Relaxed structures from a DFT study of Ir(CH2CHCH2) adsorbed on Ir(211)

They can include metastable forms and reference structures, such as a clean host or a free molecule. Learned potentials proposed many of the starting structures, and made any amorphous part.

A slab (C3H5Ir73), relaxed in rev-vdW-DF2 with the first 36 atoms held:
81
Lattice="10.5678 0 0 -2.1136 10.3543 0 0 0 25" pbc="T T F"
Ir 9.511 0.863 6
Ir 7.397 2.589 6
Ir 5.284 4.314 6
Ir 3.17 6.04 6
Ir 1.057 7.766 6
Ir -1.057 9.492 6
Ir 3.523 0 6.788
Ir 1.409 1.726 6.788
Ir -0.705 3.451 6.788
Ir 7.75 5.177 6.788
Ir 5.636 6.903 6.788
Ir 3.523 8.629 6.788
Ir 5.988 0.863 7.575
Ir 3.875 2.589 7.575
Ir 1.761 4.314 7.575
Ir -0.352 6.04 7.575
Ir 8.102 7.766 7.575
Ir 5.988 9.492 7.575
Ir 0 0 8.363
Ir 8.454 1.726 8.363
Ir 6.341 3.451 8.363
Ir 4.227 5.177 8.363
Ir 2.114 6.903 8.363
Ir 0 8.629 8.363
Ir 2.466 0.863 9.151
Ir 0.352 2.589 9.151
Ir 8.806 4.314 9.151
Ir 6.693 6.04 9.151
Ir 4.579 7.766 9.151
Ir 2.466 9.492 9.151
Ir 7.045 0 9.938
Ir 4.932 1.726 9.938
Ir 2.818 3.451 9.938
Ir 0.705 5.177 9.938
Ir -1.409 6.903 9.938
Ir 7.045 8.629 9.938
Ir 9.49 0.849 10.706
Ir 7.378 2.575 10.719
Ir 5.274 4.302 10.714
Ir 3.158 6.022 10.717
Ir 1.049 7.743 10.703
Ir -1.073 9.473 10.721
Ir 1.389 1.694 11.467
Ir 9.84 3.431 11.456
Ir 7.73 5.153 11.459
Ir 5.617 6.876 11.458
Ir 3.506 8.602 11.464
Ir 1.38 10.324 11.474
Ir 8.099 7.76 12.236
Ir 5.986 0.872 12.258
Ir 3.876 2.591 12.254
Ir 1.775 4.321 12.256
Ir -0.357 6.049 12.261
Ir 5.999 9.495 12.262
Ir 10.549 0.036 13.132
Ir 8.452 1.719 13.129
Ir 2.108 6.902 13.128
Ir 0.019 8.617 13.147
Ir 6.34 3.456 13.154
Ir 4.228 5.182 13.151
Ir 2.445 0.843 13.849
Ir 0.331 2.607 13.782
Ir 8.796 4.294 13.782
Ir 6.69 6.034 13.784
Ir 4.584 7.757 13.786
Ir 2.477 9.475 13.795
Ir 4.873 1.651 14.504
Ir 2.751 3.382 14.502
Ir 0.65 5.106 14.501
Ir 9.124 6.853 14.52
Ir 7.007 8.582 14.525
Ir 4.875 10.286 14.502
Ir -1.088 9.358 15.342
H 0.376 1.496 16.599
C 0.193 0.439 16.803
H 9.713 0.163 16.947
C -1.072 8.586 17.377
C -0.874 10.005 17.356
H 2.221 0.088 17.559
H -0.232 7.942 17.642
H 8.508 8.179 17.605

A slab (C3H5Ir73), relaxed in rev-vdW-DF2 with the first 36 atoms held:
81
Lattice="10.5678 0 0 -2.1136 10.3543 0 0 0 25" pbc="T T F"
Ir 9.511 0.863 6
Ir 7.397 2.589 6
Ir 5.284 4.314 6
Ir 3.17 6.04 6
Ir 1.057 7.766 6
Ir -1.057 9.492 6
Ir 3.523 0 6.788
Ir 1.409 1.726 6.788
Ir -0.705 3.451 6.788
Ir 7.75 5.177 6.788
Ir 5.636 6.903 6.788
Ir 3.523 8.629 6.788
Ir 5.988 0.863 7.575
Ir 3.875 2.589 7.575
Ir 1.761 4.314 7.575
Ir -0.352 6.04 7.575
Ir 8.102 7.766 7.575
Ir 5.988 9.492 7.575
Ir 0 0 8.363
Ir 8.454 1.726 8.363
Ir 6.341 3.451 8.363
Ir 4.227 5.177 8.363
Ir 2.114 6.903 8.363
Ir 0 8.629 8.363
Ir 2.466 0.863 9.151
Ir 0.352 2.589 9.151
Ir 8.806 4.314 9.151
Ir 6.693 6.04 9.151
Ir 4.579 7.766 9.151
Ir 2.466 9.492 9.151
Ir 7.045 0 9.938
Ir 4.932 1.726 9.938
Ir 2.818 3.451 9.938
Ir 0.705 5.177 9.938
Ir -1.409 6.903 9.938
Ir 7.045 8.629 9.938
Ir 9.5 0.849 10.715
Ir 7.387 2.568 10.719
Ir 5.278 4.289 10.695
Ir 3.156 6.023 10.728
Ir 1.033 7.755 10.695
Ir -1.075 9.477 10.719
Ir 1.388 1.703 11.458
Ir 9.846 3.426 11.459
Ir 7.734 5.151 11.458
Ir 5.607 6.873 11.47
Ir 3.5 8.593 11.471
Ir 1.387 10.334 11.458
Ir 1.759 4.311 12.24
Ir 6 0.865 12.258
Ir 3.873 2.601 12.261
Ir -0.34 6.041 12.261
Ir 8.102 7.777 12.258
Ir 5.99 9.494 12.254
Ir 6.333 3.452 13.126
Ir 0.003 8.62 13.125
Ir 0.003 0.004 13.153
Ir 8.458 1.729 13.154
Ir 4.263 5.165 13.155
Ir 2.095 6.936 13.155
Ir 2.453 0.848 13.781
Ir 0.346 2.581 13.784
Ir 8.795 4.298 13.781
Ir 6.712 6.021 13.788
Ir 4.566 7.749 13.848
Ir 2.444 9.505 13.789
Ir 4.872 1.656 14.5
Ir 2.78 3.4 14.528
Ir 0.664 5.13 14.527
Ir 9.103 6.83 14.501
Ir 6.991 8.551 14.503
Ir 4.867 10.286 14.504
Ir 3.066 5.912 15.335
C 4.317 5.481 17.073
H 5.072 6.273 17.069
C 2.466 7.053 17.093
H 3.126 7.926 17.094
H 4.703 4.466 17.186
H 1.404 7.268 17.224
C 2.98 5.777 17.473
H 2.32 4.995 17.855

A slab (C3H5Ir73), relaxed in rev-vdW-DF2 with the first 36 atoms held:
81
Lattice="10.5678 0 0 -2.1136 10.3543 0 0 0 25" pbc="T T F"
Ir 9.511 0.863 6
Ir 7.397 2.589 6
Ir 5.284 4.314 6
Ir 3.17 6.04 6
Ir 1.057 7.766 6
Ir -1.057 9.492 6
Ir 3.523 0 6.788
Ir 1.409 1.726 6.788
Ir -0.705 3.451 6.788
Ir 7.75 5.177 6.788
Ir 5.636 6.903 6.788
Ir 3.523 8.629 6.788
Ir 5.988 0.863 7.575
Ir 3.875 2.589 7.575
Ir 1.761 4.314 7.575
Ir -0.352 6.04 7.575
Ir 8.102 7.766 7.575
Ir 5.988 9.492 7.575
Ir 0 0 8.363
Ir 8.454 1.726 8.363
Ir 6.341 3.451 8.363
Ir 4.227 5.177 8.363
Ir 2.114 6.903 8.363
Ir 0 8.629 8.363
Ir 2.466 0.863 9.151
Ir 0.352 2.589 9.151
Ir 8.806 4.314 9.151
Ir 6.693 6.04 9.151
Ir 4.579 7.766 9.151
Ir 2.466 9.492 9.151
Ir 7.045 0 9.938
Ir 4.932 1.726 9.938
Ir 2.818 3.451 9.938
Ir 0.705 5.177 9.938
Ir -1.409 6.903 9.938
Ir 7.045 8.629 9.938
Ir 9.503 0.851 10.712
Ir 7.388 2.57 10.716
Ir 5.271 4.29 10.698
Ir 3.156 6.016 10.716
Ir 1.039 7.747 10.724
Ir -1.074 9.478 10.715
Ir 1.388 1.709 11.463
Ir 9.847 3.43 11.459
Ir 7.733 5.152 11.463
Ir 5.611 6.883 11.469
Ir 3.499 8.596 11.472
Ir 1.387 10.336 11.461
Ir 5.989 9.505 12.249
Ir 6.002 0.869 12.258
Ir 3.869 2.602 12.26
Ir 1.751 4.318 12.252
Ir -0.342 6.036 12.27
Ir 8.106 7.777 12.264
Ir 6.336 3.45 13.121
Ir 4.273 5.166 13.138
Ir 2.089 6.929 13.122
Ir 0.001 8.624 13.128
Ir 0.004 0.014 13.153
Ir 8.457 1.731 13.153
Ir 2.453 0.85 13.78
Ir 0.342 2.592 13.787
Ir 8.794 4.303 13.778
Ir 6.696 6.028 13.784
Ir 2.449 9.514 13.79
Ir 4.562 7.751 13.865
Ir 4.867 1.664 14.501
Ir 2.808 3.398 14.526
Ir 9.074 6.851 14.497
Ir 6.984 8.555 14.499
Ir 4.863 10.289 14.502
Ir 0.615 5.138 14.633
Ir 3.055 5.935 15.257
C 0.604 5.427 16.746
H 0.079 6.372 16.961
C 2.039 5.464 17.117
H 0.055 4.574 17.166
C 2.815 6.659 17.239
H 2.325 7.637 17.185
H 2.458 4.538 17.527
H 3.745 6.643 17.814
